Relaxed structures from a DFT study of an S vacancy near the interface of amorphous HfO2 on monolayer WS2

They can include metastable forms and reference structures, such as a clean host or a free molecule. Learned potentials proposed many of the starting structures, and made any amorphous part.

A reaction's end (H10Hf46O96S31W16), relaxed in r2SCAN+rVV10:
199
Lattice="12.6808 0 0 0 10.9819 0 0 0 19.6542" pbc="T T T"
S 1.332 1.388 1.501
S 7.697 1.375 1.482
S 10.876 1.379 1.523
S 6.097 4.132 1.514
S 9.316 4.121 1.502
S 12.495 4.104 1.528
S 1.394 6.829 1.531
S 10.89 6.847 1.49
S 7.68 6.882 1.516
S 2.963 9.572 1.505
S 9.281 9.628 1.522
S 12.48 9.602 1.486
S 4.5 1.366 1.552
S 2.983 4.095 1.577
S 4.516 6.878 1.583
S 6.099 9.652 1.559
W 7.718 3.214 3.049
W 10.892 8.684 3.041
W 2.869 0.425 3.071
W 12.454 0.443 3.072
W 9.276 0.476 3.073
W 6.141 0.56 3.081
W 1.377 3.168 3.119
W 4.62 3.166 3.104
W 10.89 3.211 3.086
W 2.962 5.925 3.133
W 12.474 5.938 3.081
W 6.125 5.954 3.105
W 9.286 5.96 3.057
W 1.373 8.672 3.071
W 4.521 8.72 3.125
W 7.684 8.712 3.084
H 5.286 1.775 4.17
H 3.732 0.992 4.408
S 10.858 1.368 4.638
S 9.293 4.136 4.628
S 7.715 6.884 4.643
S 10.865 6.862 4.608
S 9.303 9.593 4.594
S 12.463 9.579 4.611
S 1.324 1.335 4.655
S 7.715 1.421 4.653
S 3.013 4.043 4.677
S 6.167 4.111 4.659
S 12.469 4.124 4.657
S 1.365 6.852 4.666
S 4.55 6.871 4.682
S 2.919 9.607 4.662
S 6.103 9.7 4.657
H 9.007 10.097 6.705
H 11.21 7.427 7.027
O 2.468 2.027 7.234
H 8.995 3.405 7.174
O 12.035 2.57 7.347
O 11.865 10.649 7.282
H 6.269 5.422 7.443
O 12.099 7.505 7.394
O 9.114 10.787 7.369
Hf 10.698 1.19 7.568
O 1.57 4.756 7.62
O 6.682 6.296 7.561
O 3.617 6.617 7.634
O 5.306 3.873 7.792
O 4.284 9.782 7.834
O 8.917 2.807 7.938
O 1.881 9.767 7.982
Hf 3.074 0.511 8.331
O 5.147 1.086 8.262
Hf 3.572 4.725 8.277
Hf 1.021 2.846 8.35
O 10.988 4.976 8.362
Hf 12.627 9.279 8.428
O 7.539 8.964 8.493
Hf 0.081 5.811 8.583
Hf 6.564 2.587 8.671
Hf 3.232 8.209 8.655
Hf 5.954 10.199 8.861
O 1.275 7.5 9.078
O 7.473 0.673 9.266
O 1.013 1.105 9.311
Hf 7.175 7.029 9.276
O 9.089 6.426 9.439
O 10.675 8.839 9.43
Hf 9.07 10.051 9.426
O 10.443 0.712 9.464
O 2.96 3.191 9.588
O 7.443 4.406 9.573
Hf 9.578 4.393 9.63
O 5.271 8.073 9.593
O 0.577 4.251 9.923
O 3.674 5.554 10.161
O 3.143 0.176 10.336
O 0.42 9.691 10.38
O 5.919 2.537 10.535
O 12.157 6.537 10.461
O 11.097 3.186 10.596
O 3.034 8.282 10.789
O 5.764 10.564 10.795
O 8.412 8.532 10.869
O 8.53 2.652 11.027
Hf 10.184 7.345 10.962
O 6.479 6.222 11.116
Hf 1.141 0.518 11.207
Hf 0.857 7.92 11.198
Hf 10.283 1.565 11.343
Hf 4.593 6.956 11.325
O 8.848 10.924 11.335
Hf 7.074 1.064 11.445
Hf 2.905 3.996 11.446
O 10.225 5.331 11.402
Hf 6.817 4.161 11.572
Hf 12.171 4.669 11.652
Hf 4.011 10.177 11.873
O 1.49 5.446 11.976
O 1.764 2.304 12.104
O 12.018 0.757 12.224
O 11.613 8.257 12.15
O 4.852 4.27 12.285
O 5.22 8.596 12.504
O 2.051 10.243 12.511
Hf 8.236 9.293 12.783
O 9.257 7.39 13.01
O 4.517 0.623 13.068
O 6.83 2.439 13.057
O 8.171 4.681 13.052
O 1.489 7.888 13.058
O 3.737 6.557 13.17
O 7.114 10.878 13.204
O 9.783 1.697 13.323
O 12.284 3.579 13.386
O 9.932 9.829 13.545
O 2.763 4.028 13.691
O 12.172 6.151 13.665
Hf 1.773 6.075 14.01
Hf 11.04 7.939 14.084
Hf 11.158 0.361 14.165
Hf 1.311 2.598 14.158
O 6.005 5.958 14.214
Hf 8.515 3.023 14.302
Hf 8.038 6.288 14.413
Hf 5.016 7.758 14.357
O 7.173 8.321 14.418
Hf 1.593 9.454 14.405
Hf 5.877 0.893 14.469
Hf 4.621 4.474 14.458
O 12.233 9.585 14.582
O 1.698 0.548 14.689
O 3.547 9.107 14.86
O 4.772 2.513 15.151
Hf 11.548 4.783 15.188
O 9.978 6.171 15.154
O 0.925 4.567 15.341
O 12.425 1.766 15.37
O 1.366 7.536 15.401
O 10.167 3.275 15.483
O 7.795 4.533 15.534
O 3.419 5.82 15.499
O 7.505 1.796 15.557
O 5.697 10.303 15.694
O 10.162 0.544 15.838
O 9.894 8.718 15.904
O 2.253 2.603 16.128
O 11.969 6.571 16.41
O 5.234 7.8 16.387
O 7.838 6.933 16.498
O 5.276 4.509 16.625
Hf 7.075 8.897 16.614
Hf 1.268 0.73 16.738
O 1.631 9.679 16.667
Hf 3.888 9.518 16.872
Hf 11.205 2.101 17.061
Hf 4.221 2.474 17.118
Hf 10.151 7.115 17.128
O 11.811 4.104 17.18
O 8.061 10.534 17.198
O 3.331 0.541 17.321
Hf 1.214 3.995 17.311
Hf 0.813 7.739 17.264
O 12.054 0.132 17.433
Hf 7.184 5.077 17.352
Hf 10.241 10.187 17.382
Hf 7.73 1.566 17.525
Hf 3.793 5.997 17.468
O 3.056 7.921 17.826
O 5.786 1.584 17.944
O 1.609 5.935 17.869
O 0.531 2.226 18.032
O 11.583 8.467 17.957
O 3.235 4.01 18.075
O 9.729 1.291 18.22
O 7.811 3.447 18.175
O 5.644 9.426 18.171
O 9.155 5.667 18.256
O 8.928 8.509 18.277
O 5.658 6.107 18.543
H 5.842 10.283 18.578
H 9.531 4.877 18.661
H 5.816 6.927 19.027
H 8.804 8.332 19.215

A reaction's end (H10Hf46O96S31W16), relaxed in r2SCAN+rVV10:
199
Lattice="12.6808 0 0 0 10.9819 0 0 0 19.6542" pbc="T T T"
S 4.514 1.449 1.354
S 7.686 1.425 1.432
S 6.087 4.19 1.442
S 2.947 9.706 1.45
S 1.371 1.424 1.461
S 10.889 1.442 1.51
S 2.957 4.192 1.479
S 9.303 4.171 1.485
S 12.471 4.179 1.491
S 1.377 6.935 1.492
S 7.689 6.935 1.471
S 10.883 6.918 1.471
S 4.51 6.95 1.508
S 6.122 9.704 1.466
S 9.3 9.697 1.489
S 12.48 9.685 1.472
W 9.268 0.535 3.038
W 3.01 0.568 2.975
W 6.045 0.574 2.961
W 4.533 3.2 2.969
W 1.391 3.252 3.045
W 7.672 3.259 3.001
W 6.104 6.016 3.036
W 9.275 6.016 3.03
W 12.476 6.014 3.049
W 1.384 8.773 3.041
W 4.534 8.802 3.034
W 7.688 8.772 3.032
W 10.896 8.756 3.024
W 12.48 0.514 3.059
W 10.883 3.272 3.067
W 2.958 6.012 3.067
S 1.443 1.427 4.583
S 7.608 1.449 4.566
S 10.853 1.428 4.621
S 3.009 4.112 4.598
S 6.078 4.129 4.56
S 9.254 4.18 4.593
S 12.485 4.184 4.615
S 1.382 6.937 4.623
S 7.687 6.938 4.596
S 10.861 6.923 4.582
S 4.544 6.957 4.611
S 9.289 9.659 4.562
S 12.48 9.656 4.596
S 2.991 9.758 4.585
S 6.084 9.764 4.582
H 4.816 1.559 5.575
H 4.794 1.771 6.29
H 8.983 10.098 6.701
H 11.225 7.414 7.008
H 8.988 3.395 7.179
O 2.458 2.011 7.258
O 11.86 10.636 7.286
O 12.034 2.559 7.35
H 6.275 5.409 7.437
O 12.108 7.492 7.391
O 9.108 10.781 7.37
Hf 10.694 1.182 7.566
O 1.573 4.742 7.629
O 6.687 6.281 7.566
O 3.624 6.601 7.64
O 5.304 3.848 7.804
O 4.281 9.775 7.846
O 8.92 2.796 7.943
O 1.878 9.75 7.986
Hf 3.573 4.709 8.288
Hf 3.061 0.496 8.359
O 5.125 1.075 8.355
Hf 1.014 2.834 8.363
O 10.989 4.964 8.368
Hf 12.623 9.266 8.431
O 7.535 8.956 8.498
Hf 0.083 5.799 8.588
Hf 6.565 2.575 8.698
Hf 3.233 8.194 8.657
Hf 5.944 10.185 8.889
O 1.277 7.485 9.083
O 7.471 0.659 9.277
O 1.01 1.091 9.325
Hf 7.176 7.021 9.278
O 9.086 6.41 9.444
O 10.673 8.827 9.431
Hf 9.067 10.041 9.427
O 10.44 0.704 9.463
O 2.958 3.178 9.601
O 7.444 4.386 9.584
Hf 9.58 4.379 9.634
O 5.271 8.065 9.6
O 0.575 4.242 9.93
O 3.676 5.539 10.169
O 3.135 0.155 10.36
O 0.419 9.677 10.384
O 12.159 6.526 10.465
O 5.923 2.528 10.562
O 11.099 3.171 10.603
O 3.034 8.266 10.793
O 5.769 10.547 10.824
O 8.412 8.518 10.87
O 8.534 2.637 11.036
Hf 10.184 7.333 10.963
O 6.48 6.21 11.118
Hf 1.139 0.5 11.221
Hf 0.859 7.908 11.202
Hf 10.286 1.55 11.347
Hf 4.594 6.943 11.329
O 8.851 10.908 11.34
O 10.227 5.319 11.405
Hf 7.079 1.052 11.461
Hf 2.909 3.981 11.456
Hf 6.821 4.152 11.584
Hf 12.171 4.657 11.66
Hf 4.011 10.162 11.895
O 1.491 5.427 11.984
O 1.764 2.287 12.113
O 12.017 0.741 12.232
O 11.612 8.243 12.154
O 4.854 4.256 12.294
O 5.222 8.578 12.513
O 2.046 10.221 12.523
Hf 8.236 9.278 12.785
O 9.256 7.376 13.012
O 4.517 0.609 13.086
O 6.833 2.428 13.071
O 8.181 4.667 13.058
O 1.485 7.869 13.065
O 3.736 6.541 13.171
O 7.122 10.866 13.217
O 9.785 1.681 13.328
O 12.285 3.564 13.393
O 9.93 9.813 13.551
O 2.766 4.011 13.7
O 12.173 6.136 13.672
Hf 1.774 6.058 14.015
Hf 11.039 7.924 14.085
Hf 11.156 0.344 14.172
Hf 1.311 2.581 14.165
O 6.009 5.94 14.213
Hf 8.521 3.008 14.309
Hf 8.042 6.274 14.417
Hf 5.014 7.735 14.363
O 7.174 8.304 14.422
Hf 1.589 9.435 14.414
Hf 5.883 0.879 14.481
Hf 4.625 4.455 14.463
O 12.231 9.568 14.588
O 1.698 0.53 14.695
O 3.547 9.088 14.86
O 4.774 2.496 15.157
Hf 11.551 4.768 15.195
O 9.982 6.159 15.158
O 0.928 4.551 15.347
O 12.427 1.75 15.376
O 1.366 7.517 15.41
O 10.171 3.26 15.492
O 7.8 4.519 15.537
O 3.426 5.809 15.5
O 7.513 1.781 15.565
O 5.698 10.283 15.694
O 10.163 0.529 15.847
O 9.898 8.703 15.91
O 2.255 2.585 16.133
O 11.974 6.549 16.425
O 5.235 7.782 16.39
O 7.84 6.918 16.5
O 5.281 4.494 16.627
Hf 7.078 8.882 16.61
Hf 1.271 0.712 16.743
O 1.633 9.661 16.673
Hf 3.888 9.5 16.871
Hf 11.209 2.084 17.067
Hf 4.224 2.453 17.121
Hf 10.156 7.101 17.131
O 11.816 4.086 17.187
O 8.065 10.516 17.201
O 3.333 0.522 17.324
Hf 1.217 3.978 17.316
Hf 0.816 7.72 17.273
O 12.058 0.115 17.439
Hf 7.189 5.061 17.353
Hf 10.244 10.171 17.392
Hf 7.74 1.549 17.533
Hf 3.799 5.982 17.467
O 3.06 7.905 17.831
O 5.794 1.558 17.935
O 1.617 5.916 17.877
O 0.536 2.209 18.039
O 11.588 8.453 17.963
O 3.242 3.992 18.073
O 9.737 1.27 18.229
O 7.817 3.431 18.176
O 5.644 9.421 18.163
O 9.16 5.651 18.253
O 8.933 8.492 18.283
O 5.667 6.1 18.534
H 5.84 10.293 18.538
H 9.538 4.86 18.656
H 5.827 6.929 19.003
H 8.802 8.293 19.215

A reaction's end (H10Hf46O96S31W16), relaxed in r2SCAN+rVV10:
199
Lattice="12.6808 0 0 0 10.9819 0 0 0 19.6542" pbc="T T T"
S 1.282 1.363 1.542
S 4.42 1.404 1.523
S 7.573 1.366 1.526
S 2.795 4.135 1.498
S 6.058 4.141 1.462
S 9.208 4.101 1.536
S 12.368 4.103 1.541
S 1.251 6.881 1.5
S 4.412 6.875 1.495
S 7.621 6.887 1.487
S 10.784 6.865 1.498
S 2.84 9.632 1.483
S 6.029 9.634 1.505
S 12.37 9.645 1.509
S 9.2 9.658 1.537
S 10.784 1.384 1.572
W 4.441 3.294 3.032
W 6.027 5.966 3.037
W 4.435 8.7 3.049
W 2.909 0.408 3.074
W 5.936 0.413 3.074
W 9.163 0.481 3.106
W 12.382 0.458 3.114
W 1.289 3.204 3.112
W 7.579 3.219 3.073
W 10.784 3.215 3.122
W 2.84 5.96 3.064
W 9.189 5.959 3.061
W 12.367 5.956 3.077
W 1.274 8.703 3.068
W 7.593 8.704 3.067
W 10.795 8.698 3.061
H 4.428 0.527 4.148
H 4.455 2.263 4.368
S 1.341 1.35 4.645
S 7.5 1.382 4.638
S 2.88 4.145 4.644
S 9.168 4.138 4.649
S 6.013 4.162 4.615
S 1.275 6.874 4.638
S 4.444 6.872 4.611
S 7.598 6.873 4.616
S 10.766 6.867 4.621
S 2.874 9.588 4.645
S 9.19 9.591 4.606
S 12.377 9.59 4.632
S 10.759 1.373 4.678
S 12.38 4.142 4.666
S 5.995 9.594 4.651
H 9.001 10.102 6.71
H 11.239 7.418 7.026
O 2.5 2.021 7.232
H 9.019 3.399 7.177
O 12.069 2.565 7.346
O 11.905 10.652 7.293
H 6.301 5.417 7.444
O 12.129 7.498 7.393
O 9.155 10.777 7.381
Hf 10.728 1.189 7.572
O 1.602 4.754 7.624
O 6.71 6.292 7.569
O 3.649 6.615 7.634
O 5.338 3.868 7.798
O 4.314 9.778 7.836
O 8.947 2.802 7.942
O 1.912 9.761 7.982
Hf 3.104 0.507 8.335
O 5.176 1.081 8.269
Hf 1.055 2.842 8.349
Hf 3.606 4.724 8.28
O 11.021 4.968 8.367
Hf 12.658 9.273 8.431
O 7.568 8.962 8.494
Hf 0.112 5.806 8.587
Hf 6.595 2.581 8.675
Hf 3.264 8.204 8.658
Hf 5.982 10.195 8.869
O 1.306 7.495 9.08
O 7.503 0.667 9.271
O 1.051 1.103 9.313
Hf 7.207 7.027 9.281
O 9.12 6.419 9.442
O 10.708 8.833 9.433
Hf 9.102 10.046 9.43
O 10.473 0.707 9.469
O 2.995 3.187 9.587
O 7.475 4.4 9.578
Hf 9.608 4.387 9.634
O 5.301 8.071 9.598
O 0.613 4.245 9.927
O 3.704 5.552 10.161
O 3.175 0.167 10.339
O 0.453 9.687 10.382
O 5.951 2.533 10.54
O 12.19 6.532 10.464
O 11.13 3.18 10.598
O 3.065 8.275 10.794
O 5.796 10.56 10.803
O 8.443 8.525 10.87
O 8.564 2.648 11.03
Hf 10.216 7.339 10.964
O 6.511 6.219 11.118
Hf 1.173 0.513 11.21
Hf 0.889 7.915 11.201
Hf 10.316 1.56 11.346
Hf 4.624 6.949 11.33
O 8.881 10.918 11.339
Hf 7.108 1.06 11.448
Hf 2.935 3.991 11.446
O 10.258 5.325 11.405
Hf 6.849 4.157 11.575
Hf 12.204 4.663 11.655
Hf 4.043 10.17 11.878
O 1.523 5.442 11.979
O 1.797 2.299 12.105
O 12.051 0.752 12.226
O 11.645 8.252 12.152
O 4.882 4.271 12.284
O 5.255 8.59 12.505
O 2.081 10.237 12.514
Hf 8.27 9.29 12.784
O 9.29 7.386 13.012
O 4.548 0.618 13.072
O 6.862 2.436 13.06
O 8.204 4.677 13.054
O 1.52 7.882 13.061
O 3.77 6.554 13.176
O 7.147 10.873 13.206
O 9.816 1.692 13.326
O 12.318 3.574 13.388
O 9.964 9.824 13.549
O 2.796 4.023 13.692
O 12.207 6.146 13.672
Hf 1.805 6.07 14.013
Hf 11.072 7.935 14.086
Hf 11.191 0.357 14.168
Hf 1.345 2.593 14.16
O 6.039 5.955 14.216
Hf 8.549 3.018 14.305
Hf 8.074 6.284 14.416
Hf 5.051 7.755 14.359
O 7.209 8.316 14.421
Hf 1.623 9.449 14.407
Hf 5.91 0.89 14.469
Hf 4.654 4.471 14.46
O 12.266 9.581 14.582
O 1.732 0.543 14.69
O 3.579 9.1 14.857
O 4.807 2.51 15.152
Hf 11.582 4.777 15.194
O 10.014 6.168 15.157
O 0.959 4.56 15.343
O 12.46 1.762 15.373
O 1.397 7.53 15.405
O 10.201 3.27 15.487
O 7.833 4.53 15.536
O 3.45 5.811 15.505
O 7.54 1.79 15.56
O 5.73 10.293 15.685
O 10.197 0.54 15.841
O 9.938 8.711 15.907
O 2.291 2.598 16.13
O 12.006 6.556 16.424
O 5.265 7.795 16.39
O 7.875 6.932 16.503
O 5.314 4.504 16.625
Hf 7.106 8.893 16.61
Hf 1.304 0.724 16.74
O 1.665 9.673 16.668
Hf 3.918 9.512 16.868
Hf 11.241 2.094 17.065
Hf 4.259 2.467 17.118
Hf 10.19 7.11 17.133
O 11.848 4.094 17.184
O 8.098 10.524 17.195
O 3.367 0.534 17.319
Hf 1.252 3.989 17.313
Hf 0.85 7.73 17.27
O 12.091 0.127 17.437
Hf 7.222 5.072 17.353
Hf 10.279 10.181 17.385
Hf 7.768 1.558 17.527
Hf 3.83 5.992 17.471
O 3.09 7.918 17.83
O 5.822 1.567 17.942
O 1.65 5.926 17.876
O 0.571 2.22 18.036
O 11.627 8.46 17.962
O 3.277 4.002 18.076
O 9.765 1.28 18.224
O 7.848 3.438 18.17
O 5.674 9.448 18.162
O 9.192 5.659 18.258
O 8.98 8.507 18.288
O 5.7 6.104 18.536
H 5.864 10.329 18.521
H 9.567 4.867 18.66
H 5.865 6.916 19.03
H 8.864 8.327 19.226

A reaction's end (H10Hf46O96S31W16), relaxed in r2SCAN+rVV10:
199
Lattice="12.6808 0 0 0 10.9819 0 0 0 19.6542" pbc="T T T"
S 4.511 1.433 1.355
S 7.683 1.409 1.432
S 6.083 4.174 1.442
S 1.366 1.407 1.463
S 10.886 1.426 1.512
S 2.953 4.176 1.48
S 9.299 4.156 1.486
S 12.467 4.163 1.492
S 1.373 6.919 1.493
S 4.505 6.934 1.509
S 7.685 6.919 1.472
S 10.88 6.902 1.473
S 2.943 9.69 1.452
S 6.118 9.687 1.468
S 9.296 9.681 1.492
S 12.476 9.669 1.475
W 9.264 0.519 3.041
W 3.006 0.552 2.977
W 6.041 0.558 2.962
W 1.388 3.236 3.046
W 4.529 3.183 2.97
W 7.668 3.243 3.001
W 6.101 6 3.037
W 9.272 6 3.031
W 10.892 8.74 3.026
W 1.38 8.757 3.043
W 4.53 8.786 3.035
W 7.684 8.756 3.034
W 12.476 0.499 3.061
W 10.88 3.256 3.067
W 2.954 5.996 3.068
W 12.472 5.998 3.051
S 1.44 1.411 4.585
S 7.604 1.433 4.566
S 10.849 1.414 4.622
S 3.005 4.096 4.599
S 6.074 4.112 4.561
S 9.25 4.164 4.593
S 12.482 4.169 4.616
S 1.379 6.921 4.625
S 4.541 6.941 4.612
S 7.683 6.921 4.597
S 10.858 6.906 4.585
S 9.285 9.644 4.565
S 12.477 9.641 4.598
S 2.988 9.742 4.587
S 6.08 9.748 4.583
H 4.793 1.526 5.567
H 4.816 1.696 6.293
H 8.983 10.1 6.7
H 11.224 7.418 7.009
H 8.987 3.398 7.178
O 2.458 2.015 7.257
O 12.034 2.562 7.349
O 11.862 10.64 7.284
H 6.275 5.415 7.436
O 12.108 7.496 7.39
O 9.109 10.782 7.369
Hf 10.694 1.184 7.564
O 1.574 4.746 7.628
O 6.688 6.286 7.566
O 3.624 6.604 7.641
O 5.305 3.852 7.804
O 4.282 9.781 7.846
O 8.919 2.8 7.942
O 1.879 9.755 7.986
Hf 3.574 4.712 8.288
Hf 3.061 0.501 8.358
O 5.126 1.08 8.356
Hf 1.013 2.838 8.362
O 10.991 4.968 8.367
Hf 12.624 9.27 8.43
O 7.535 8.96 8.498
Hf 0.084 5.804 8.587
Hf 6.567 2.58 8.698
Hf 3.233 8.199 8.656
Hf 5.945 10.189 8.889
O 1.278 7.49 9.082
O 7.472 0.663 9.277
O 1.011 1.096 9.324
Hf 7.178 7.025 9.278
O 9.088 6.414 9.443
O 10.675 8.831 9.43
Hf 9.068 10.044 9.426
O 10.44 0.707 9.462
O 2.958 3.181 9.601
O 7.446 4.391 9.583
Hf 9.582 4.383 9.633
O 5.272 8.069 9.599
O 0.576 4.246 9.929
O 3.678 5.542 10.169
O 3.136 0.16 10.36
O 0.42 9.681 10.383
O 12.161 6.531 10.465
O 5.925 2.533 10.561
O 11.1 3.175 10.602
O 3.035 8.271 10.792
O 5.77 10.551 10.823
O 8.413 8.522 10.87
O 8.535 2.641 11.034
Hf 10.186 7.337 10.962
O 6.481 6.214 11.118
Hf 1.141 0.505 11.22
Hf 0.86 7.913 11.201
Hf 10.287 1.554 11.346
Hf 4.595 6.948 11.328
O 8.853 10.912 11.339
O 10.229 5.323 11.404
Hf 7.081 1.056 11.46
Hf 2.911 3.984 11.456
Hf 6.823 4.156 11.584
Hf 12.173 4.661 11.659
Hf 4.012 10.166 11.895
O 1.492 5.43 11.984
O 1.766 2.29 12.113
O 12.018 0.745 12.231
O 11.613 8.248 12.153
O 4.857 4.259 12.295
O 5.223 8.582 12.512
O 2.047 10.225 12.522
Hf 8.237 9.282 12.784
O 9.258 7.38 13.011
O 4.518 0.614 13.085
O 6.835 2.432 13.07
O 8.183 4.671 13.057
O 1.487 7.873 13.064
O 3.737 6.544 13.169
O 7.123 10.87 13.216
O 9.787 1.685 13.327
O 12.286 3.568 13.392
O 9.932 9.817 13.55
O 2.768 4.015 13.7
O 12.175 6.139 13.671
Hf 1.776 6.062 14.014
Hf 11.04 7.928 14.085
Hf 11.158 0.349 14.171
Hf 1.313 2.585 14.164
O 6.011 5.943 14.212
Hf 8.523 3.012 14.308
Hf 8.043 6.278 14.417
Hf 5.015 7.739 14.362
O 7.176 8.308 14.421
Hf 1.591 9.439 14.413
Hf 5.885 0.883 14.48
Hf 4.627 4.459 14.462
O 12.232 9.572 14.587
O 1.7 0.533 14.695
O 3.549 9.092 14.86
O 4.776 2.5 15.157
Hf 11.552 4.772 15.195
O 9.984 6.162 15.157
O 0.93 4.555 15.346
O 12.428 1.754 15.376
O 1.367 7.521 15.409
O 10.173 3.264 15.491
O 7.802 4.522 15.536
O 3.429 5.815 15.498
O 7.514 1.785 15.565
O 5.7 10.287 15.693
O 10.165 0.533 15.845
O 9.9 8.707 15.908
O 2.257 2.589 16.133
O 11.975 6.552 16.424
O 5.237 7.786 16.39
O 7.842 6.921 16.499
O 5.282 4.498 16.626
Hf 7.08 8.885 16.61
Hf 1.272 0.716 16.742
O 1.634 9.664 16.672
Hf 3.89 9.504 16.87
Hf 11.211 2.088 17.067
Hf 4.226 2.457 17.121
Hf 10.157 7.105 17.131
O 11.817 4.089 17.186
O 8.066 10.52 17.2
O 3.335 0.526 17.324
Hf 1.219 3.982 17.315
Hf 0.818 7.724 17.272
O 12.06 0.119 17.439
Hf 7.191 5.065 17.352
Hf 10.246 10.175 17.39
Hf 7.742 1.553 17.532
Hf 3.801 5.987 17.467
O 3.061 7.909 17.83
O 5.795 1.562 17.934
O 1.619 5.92 17.875
O 0.538 2.213 18.038
O 11.589 8.456 17.962
O 3.244 3.997 18.073
O 9.738 1.274 18.228
O 7.818 3.435 18.175
O 5.645 9.427 18.162
O 9.162 5.654 18.253
O 8.934 8.495 18.281
O 5.669 6.104 18.533
H 5.841 10.3 18.536
H 9.54 4.864 18.657
H 5.83 6.931 19.004
H 8.803 8.301 19.214

A reaction's end (H10Hf46O96S31W16), relaxed in r2SCAN+rVV10:
199
Lattice="12.6808 0 0 0 10.9819 0 0 0 19.6542" pbc="T T T"
S 1.371 1.402 1.503
S 4.545 1.398 1.538
S 7.73 1.416 1.461
S 10.902 1.409 1.517
S 6.071 4.125 1.528
S 9.285 4.127 1.514
S 2.949 4.17 1.535
S 12.461 4.158 1.503
S 1.391 6.913 1.529
S 7.683 6.859 1.504
S 10.884 6.878 1.485
S 6.116 9.592 1.507
S 9.307 9.643 1.501
S 12.503 9.647 1.494
S 2.974 9.687 1.538
S 4.518 6.91 1.573
W 6.19 0.445 3.045
W 9.293 0.494 3.049
W 10.907 8.715 3.036
W 12.476 0.485 3.08
W 2.931 0.587 3.087
W 1.353 3.242 3.082
W 4.444 3.203 3.088
W 7.688 3.205 3.065
W 10.881 3.24 3.08
W 2.947 5.984 3.122
W 6.11 5.956 3.095
W 9.284 5.968 3.055
W 12.471 5.988 3.07
W 1.394 8.745 3.084
W 7.706 8.697 3.057
W 4.555 8.75 3.115
H 3.779 1.839 4.17
H 5.278 0.968 4.366
S 7.713 1.389 4.627
S 10.859 1.394 4.631
S 6.075 4.08 4.631
S 9.273 4.145 4.628
S 12.454 4.17 4.644
S 7.712 6.877 4.633
S 10.863 6.892 4.602
S 9.312 9.611 4.574
S 12.475 9.623 4.618
S 2.98 9.727 4.649
S 1.341 1.427 4.655
S 2.924 4.138 4.683
S 1.364 6.915 4.662
S 4.549 6.901 4.672
S 6.162 9.637 4.652
H 9.002 10.094 6.699
H 11.216 7.421 7.022
O 2.47 2.019 7.238
H 8.995 3.399 7.174
O 12.039 2.563 7.347
O 11.868 10.645 7.286
H 6.268 5.417 7.434
O 12.103 7.497 7.394
O 9.12 10.775 7.37
Hf 10.697 1.185 7.569
O 1.57 4.748 7.626
O 6.682 6.289 7.561
O 3.617 6.608 7.636
O 5.303 3.864 7.798
O 4.284 9.771 7.838
O 8.918 2.8 7.937
O 1.882 9.757 7.982
Hf 3.075 0.501 8.335
O 5.146 1.076 8.264
Hf 3.572 4.717 8.285
Hf 1.022 2.838 8.355
O 10.989 4.967 8.364
Hf 12.628 9.272 8.43
O 7.54 8.954 8.495
Hf 0.081 5.803 8.587
Hf 6.563 2.578 8.672
Hf 3.233 8.198 8.658
Hf 5.955 10.19 8.863
O 1.276 7.491 9.082
O 7.473 0.664 9.266
O 1.014 1.096 9.313
Hf 7.175 7.019 9.277
O 9.089 6.416 9.441
O 10.677 8.831 9.431
Hf 9.071 10.041 9.426
O 10.443 0.706 9.464
O 2.959 3.182 9.592
O 7.443 4.397 9.575
Hf 9.577 4.384 9.632
O 5.271 8.063 9.596
O 0.577 4.242 9.927
O 3.673 5.547 10.166
O 3.142 0.167 10.338
O 0.421 9.682 10.382
O 5.919 2.528 10.536
O 12.158 6.528 10.463
O 11.097 3.177 10.598
O 3.035 8.273 10.793
O 5.764 10.555 10.796
O 8.413 8.523 10.87
O 8.53 2.644 11.027
Hf 10.184 7.336 10.963
O 6.479 6.213 11.118
Hf 1.141 0.509 11.21
Hf 0.857 7.912 11.2
Hf 10.283 1.556 11.344
Hf 4.594 6.946 11.33
O 8.849 10.915 11.335
Hf 7.075 1.055 11.445
O 10.225 5.322 11.404
Hf 2.904 3.987 11.451
Hf 6.817 4.152 11.574
Hf 12.17 4.66 11.656
Hf 4.011 10.167 11.875
O 1.489 5.437 11.98
O 1.763 2.294 12.107
O 12.018 0.748 12.225
O 11.612 8.248 12.152
O 4.852 4.263 12.287
O 5.223 8.588 12.506
O 2.05 10.233 12.513
Hf 8.236 9.284 12.783
O 9.256 7.381 13.012
O 4.516 0.615 13.068
O 6.83 2.43 13.057
O 8.17 4.672 13.055
O 1.487 7.878 13.061
O 3.738 6.55 13.176
O 7.114 10.869 13.203
O 9.783 1.688 13.324
O 12.283 3.569 13.388
O 9.931 9.82 13.547
O 2.763 4.019 13.694
O 12.171 6.142 13.67
Hf 1.772 6.066 14.014
Hf 11.038 7.931 14.085
Hf 11.157 0.353 14.167
Hf 1.31 2.588 14.161
O 6.004 5.952 14.217
Hf 8.514 3.013 14.306
Hf 8.038 6.279 14.416
Hf 5.018 7.753 14.361
O 7.175 8.312 14.421
Hf 1.59 9.445 14.407
Hf 5.877 0.884 14.469
Hf 4.621 4.466 14.461
O 12.231 9.577 14.582
O 1.698 0.538 14.69
O 3.544 9.094 14.861
O 4.772 2.504 15.152
Hf 11.547 4.773 15.192
O 9.978 6.163 15.157
O 0.924 4.557 15.343
O 12.425 1.757 15.373
O 1.361 7.526 15.406
O 10.166 3.265 15.486
O 7.794 4.524 15.536
O 3.415 5.807 15.504
O 7.505 1.786 15.56
O 5.696 10.287 15.684
O 10.162 0.535 15.84
O 9.9 8.708 15.905
O 2.253 2.594 16.13
O 11.969 6.555 16.423
O 5.231 7.79 16.392
O 7.837 6.924 16.5
O 5.275 4.5 16.626
Hf 7.072 8.889 16.615
Hf 1.268 0.72 16.739
O 1.629 9.669 16.669
Hf 3.883 9.507 16.872
Hf 11.205 2.09 17.063
Hf 4.221 2.463 17.118
Hf 10.151 7.106 17.131
O 11.812 4.09 17.183
O 8.062 10.524 17.194
O 3.33 0.531 17.32
Hf 1.214 3.985 17.313
Hf 0.812 7.727 17.27
O 12.055 0.123 17.436
Hf 7.184 5.068 17.354
Hf 10.241 10.178 17.385
Hf 7.732 1.556 17.53
Hf 3.792 5.988 17.471
O 3.053 7.911 17.83
O 5.787 1.568 17.943
O 1.61 5.923 17.877
O 0.535 2.215 18.038
O 11.583 8.458 17.962
O 3.236 3.997 18.078
O 9.731 1.276 18.223
O 7.815 3.437 18.17
O 5.637 9.443 18.163
O 9.156 5.657 18.257
O 8.926 8.499 18.277
O 5.657 6.092 18.544
H 5.828 10.318 18.535
H 9.531 4.865 18.66
H 5.817 6.898 19.05
H 8.804 8.325 19.216
